Crystal record: ZrTi5Pt4Ni2 (Pm)

This crystal was modelled from Hf3Pt2Ni (P21/m; itself a constructed crystal) by replacing Hf by Zr, then replacing Zr by Ti, then replacing 16.7% of the Ti by Zr in an ordered pattern.

How was it computed?
Structure relaxed by PBEsol in a DFT program. Also run on that structure: the hybrid HSE06. Relaxed separately: the machine-learned potential MACE-MPA-0 and r2SCAN.

Computing times, on virtual CPUs of a shared AMD EPYC server
Method | k-points | One run
PBEsol | 6×8×4 | 2.6 min on 1 CPU
r2SCAN | 6×8×4 | 3 min on 1 CPU
HSE06 | 6×8×4 | 6.2 min on 8 CPUs
MACE-MPA-0 | n/a | under 1 s on 1 CPU
One run is the wall time to compute the 12-atom cell from scratch, at fixed geometry with those k-points, plus any analysis of its bands, orbitals and charges, which differs between methods.

The properties listed below are for a state with no moment on Ni. HSE06 tends to make a metal's bands too wide and its moments too large, so a GGA is often nearer to measurement. The density of states is a broadened average over interpolated bands, and can be 20% or more from the value at the Fermi level itself.

What does the calculation predict?
Method | Formation energy (eV/atom) | Volume per atom (Å³) | Bulk modulus (GPa) | Density of states within 0.4 eV of E_F (states/eV per atom)
PBEsol | −0.768 | 15.39 | n/a | 0.81
HSE06 | n/a | n/a | n/a | 0.51
MACE-MPA-0 | −0.754 | 16.06 | 150 | n/a
r2SCAN | −0.822 | 15.79 | n/a | 0.74

It has no band gap in PBEsol. It has none in HSE06 either. The force field EAM has no result, as it relaxes the crystal to another structure.

What is known of its stability?
At 0 K, MACE-MPA-0 finds it unstable, with imaginary vibration in a supercell of 48 atoms (down to 31i cm⁻¹).

Where are the atoms?
The crystal is monoclinic, Pm (No. 6), with a = 5.183 Å, b = 4.234 Å, c = 8.604 Å, β = 102.0°. Its sites are Ni 1b (0.718, 1/2, 0.896), 1a (0.283, 0, 0.094); Zr 1b (0.110, 1/2, 0.277); Ti 1a (0.887, 0, 0.726), 1b (0.196, 1/2, 0.932), 1a (0.798, 0, 0.056), 1b (0.401, 1/2, 0.628), 1a (0.607, 0, 0.376); Pt 1b (0.586, 1/2, 0.185), 1a (0.411, 0, 0.810), 1b (0.843, 1/2, 0.539), 1a (0.160, 0, 0.480).